Relaxed crystal structures

LaYTiO5 (P4/mmm), relaxed in r2SCAN:
{"group": "P4/mmm", "cell": {"a": 5.617, "c": 8.279}, "sites": [["La", "2e", 0, 0.5, 0.5], ["Y", "2g", 0, 0, 0.233], ["Ti", "2h", 0.5, 0.5, 0.2301], ["O", "1a", 0, 0, 0], ["O", "1c", 0.5, 0.5, 0], ["O", "8r", 0.2701, 0.2701, 0.3176]]}

LaYTiO5 (Pnma), relaxed in r2SCAN:
{"group": "Pnma", "cell": {"a": 10.645, "b": 3.799, "c": 11.412}, "sites": [["La", "4c", 0.1078, 0.25, 0.2132], ["Y", "4c", 0.1342, 0.25, 0.5487], ["Ti", "4c", 0.1825, 0.25, 0.8759], ["O", "4c", 0.4932, 0.25, 0.1014], ["O", "4c", 0.2393, 0.25, 0.0325], ["O", "4c", 0.2522, 0.25, 0.7225], ["O", "4c", 0.5171, 0.25, 0.6414], ["O", "4c", 0.2647, 0.25, 0.3792]]}

LaYTiO5 (P21/c), relaxed in r2SCAN:
{"group": "P2_1/c", "cell": {"a": 8.917, "b": 5.682, "c": 7.837, "beta": 101.95}, "sites": [["La", "4e", 0.1646, 0.7498, 0.0344], ["Y", "4e", 0.4719, 0.2623, 0.1219], ["Ti", "4e", 0.1657, 0.2517, 0.2928], ["O", "4e", -0.0213, 0.0343, 0.2208], ["O", "4e", 0.1522, 0.3165, 0.0384], ["O", "4e", 0.2872, -0.0093, 0.2732], ["O", "4e", 0.33, 0.4557, 0.3832], ["O", "4e", 0.4233, 0.6444, 0.1053]]}

LaYTiO5 (Pnma), relaxed in r2SCAN+rVV10:
{"group": "Pnma", "cell": {"a": 10.596, "b": 3.789, "c": 11.381}, "sites": [["La", "4c", 0.1081, 0.25, 0.2133], ["Y", "4c", 0.1341, 0.25, 0.5492], ["Ti", "4c", 0.1814, 0.25, 0.8768], ["O", "4c", 0.4931, 0.25, 0.1016], ["O", "4c", 0.2394, 0.25, 0.0332], ["O", "4c", 0.2509, 0.25, 0.723], ["O", "4c", 0.5152, 0.25, 0.6395], ["O", "4c", 0.2658, 0.25, 0.3798]]}

LaYTiO5 (P21/c), relaxed in r2SCAN+rVV10:
{"group": "P2_1/c", "cell": {"a": 8.876, "b": 5.665, "c": 7.814, "beta": 101.8}, "sites": [["La", "4e", 0.1644, 0.7505, 0.0342], ["Y", "4e", 0.4711, 0.262, 0.1229], ["Ti", "4e", 0.166, 0.2514, 0.293], ["O", "4e", -0.0199, 0.0311, 0.2208], ["O", "4e", 0.1527, 0.3165, 0.038], ["O", "4e", 0.289, -0.0088, 0.2723], ["O", "4e", 0.3303, 0.457, 0.382], ["O", "4e", 0.4228, 0.6452, 0.1042]]}

LaYTiO5 (Pnma), relaxed in r2SCAN:
{"group": "Pnma", "cell": {"a": 5.773, "b": 3.867, "c": 17.888}, "sites": [["La", "4c", 0.2268, 0.75, 0.1569], ["Y", "4c", 0.7568, 0.75, 0.0228], ["Ti", "4c", 0.6992, 0.25, 0.1745], ["O", "4c", 0.357, 0.25, 0.2308], ["O", "4c", 0.4954, 0.25, 0.0795], ["O", "4c", 0.9608, 0.25, 0.1214], ["O", "4c", 0.663, 0.75, 0.1741], ["O", "4c", 0.1466, 0.75, 0.031]]}

LaYTiO5 (P21/c), relaxed in r2SCAN:
{"group": "P2_1/c", "cell": {"a": 9.672, "b": 7.261, "c": 6.894, "beta": 106.49}, "sites": [["La", "4e", 0.1367, 0.1283, 0.4465], ["Y", "4e", 0.5193, 0.6418, 0.2156], ["Ti", "4e", 0.2078, 0.5903, 0.4692], ["O", "4e", 0.2389, 0.4131, 0.669], ["O", "4e", 0.1022, 0.4363, 0.2749], ["O", "4e", 0.395, 0.6456, 0.4828], ["O", "4e", 0.1148, 0.7837, 0.5265], ["O", "4e", 0.3993, 0.3909, 0.0783]]}

LaYTiO5 (P21/c), relaxed in r2SCAN:
{"group": "P2_1/c", "cell": {"a": 7.47, "b": 5.313, "c": 11.162, "beta": 109.68}, "sites": [["La", "4e", 0.3285, 0.5155, 0.1247], ["Y", "4e", 0.8484, 0.5879, 0.1877], ["Ti", "2a", 0, 0, 0], ["Ti", "2b", 0.5, 0, 0], ["O", "4e", 0.2528, 0.1214, 0.0034], ["O", "4e", 0.0117, 0.2903, 0.1156], ["O", "4e", 0.0996, 0.8057, 0.1561], ["O", "4e", 0.6109, 0.3132, 0.0788], ["O", "4e", 0.577, 0.8227, 0.1737]]}

LaYTiO5 (Pnma), relaxed in r2SCAN:
{"group": "Pnma", "cell": {"a": 10.685, "b": 3.826, "c": 11.268}, "sites": [["Y", "4c", 0.1054, 0.25, 0.2279], ["La", "4c", 0.1382, 0.25, 0.5697], ["Ti", "4c", 0.1825, 0.25, 0.8799], ["O", "4c", 0.4946, 0.25, 0.1046], ["O", "4c", 0.2111, 0.25, 0.0461], ["O", "4c", 0.2828, 0.25, 0.7405], ["O", "4c", 0.5273, 0.25, 0.6774], ["O", "4c", 0.2669, 0.25, 0.3821]]}

LaYTiO5 (P21/c), relaxed in r2SCAN:
{"group": "P2_1/c", "cell": {"a": 7.631, "b": 11.315, "c": 10.651, "beta": 90.09}, "sites": [["Y", "4e", 0.1295, 0.2234, 0.1082], ["La", "4e", 0.6196, 0.2129, 0.0985], ["La", "4e", 0.1245, 0.567, 0.132], ["Y", "4e", 0.624, 0.5521, 0.1392], ["Ti", "4e", 0.1218, 0.8769, 0.1863], ["Ti", "4e", 0.6306, 0.8754, 0.184], ["O", "4e", 0.1443, 0.1057, 0.4905], ["O", "4e", 0.6087, 0.1027, 0.4961], ["O", "4e", 0.1295, 0.0397, 0.2225], ["O", "4e", 0.6194, 0.0365, 0.232], ["O", "4e", 0.1194, 0.734, 0.2795], ["O", "4e", 0.6311, 0.725, 0.2623], ["O", "4e", 0.1062, 0.6744, 0.5286], ["O", "4e", 0.6464, 0.6479, 0.5197], ["O", "4e", 0.1256, 0.382, 0.257], ["O", "4e", 0.6245, 0.3761, 0.2729]]}

LaYTiO5 (P21/c), relaxed in r2SCAN:
{"group": "P2_1/c", "cell": {"a": 9.176, "b": 5.716, "c": 7.78, "beta": 100.95}, "sites": [["Y", "4e", 0.1791, 0.7324, 0.0302], ["La", "4e", 0.4475, 0.2491, 0.1226], ["Ti", "4e", 0.1447, 0.2553, 0.2834], ["O", "4e", -0.0479, 0.1105, 0.2207], ["O", "4e", 0.1403, 0.3339, 0.0315], ["O", "4e", 0.2544, -0.0086, 0.2576], ["O", "4e", 0.3152, 0.452, 0.372], ["O", "4e", 0.4175, 0.6557, 0.0946]]}

La2TiO5 (P21/c), relaxed in r2SCAN:
{"group": "P2_1/c", "cell": {"a": 9.219, "b": 5.761, "c": 7.976, "beta": 101.36}, "sites": [["La", "4e", 0.1662, 0.7465, 0.0341], ["La", "4e", 0.4538, 0.2557, 0.1215], ["Ti", "4e", 0.1537, 0.251, 0.2931], ["O", "4e", -0.027, 0.0511, 0.2203], ["O", "4e", 0.1428, 0.3154, 0.0321], ["O", "4e", 0.2724, -0.0049, 0.2727], ["O", "4e", 0.3155, 0.4544, 0.3671], ["O", "4e", 0.4204, 0.6595, 0.0994]]}

LaYTiO5 (P21/m), relaxed in r2SCAN:
{"group": "P2_1/m", "cell": {"a": 10.639, "b": 3.818, "c": 11.376, "beta": 88.61}, "sites": [["La", "2e", 0.1319, 0.25, 0.5674], ["Y", "2e", 0.1175, 0.25, 0.2194], ["Y", "2e", 0.6405, 0.25, 0.9491], ["La", "2e", 0.5973, 0.25, 0.2785], ["Ti", "2e", 0.1773, 0.25, 0.8806], ["Ti", "2e", 0.6865, 0.25, 0.6239], ["O", "2e", 1.002, 0.25, 0.3894], ["O", "2e", 0.4863, 0.25, 0.0973], ["O", "2e", 0.2254, 0.25, 0.0408], ["O", "2e", 0.2683, 0.25, 0.7369], ["O", "2e", 0.0173, 0.25, 0.836], ["O", "2e", 0.7273, 0.25, 0.4624], ["O", "2e", 0.7646, 0.25, 0.7748], ["O", "2e", 0.5226, 0.25, 0.65], ["O", "2e", 0.2662, 0.25, 0.3745], ["O", "2e", 0.7675, 0.25, 0.113]]}

LaYTiO5 (P21/c), relaxed in r2SCAN:
{"group": "P2_1/c", "cell": {"a": 7.634, "b": 10.7, "c": 11.775, "beta": 109.02}, "sites": [["La", "4e", 0.0277, 0.0746, 0.3114], ["La", "4e", 0.1687, 0.6235, 0.5788], ["Y", "4e", 0.3506, 0.1359, 0.9459], ["Y", "4e", 0.4865, 0.6151, 0.2264], ["Ti", "4e", 0.1925, 0.1801, 0.6252], ["Ti", "4e", 0.3121, 0.6816, 0.8793], ["O", "4e", 0.0656, 0.655, 0.881], ["O", "4e", 0.0868, 0.5024, 0.3935], ["O", "4e", 0.105, 0.2416, 0.467], ["O", "4e", 0.2308, 0.718, 0.244], ["O", "4e", 0.241, 0.0166, 0.6415], ["O", "4e", 0.2508, 0.2327, 0.2707], ["O", "4e", 0.3187, 0.5289, 0.8134], ["O", "4e", 0.3973, 0.7313, 0.0442], ["O", "4e", 0.4355, 0.2414, 0.6182], ["O", "4e", 0.4452, 0.5015, 0.6039]]}
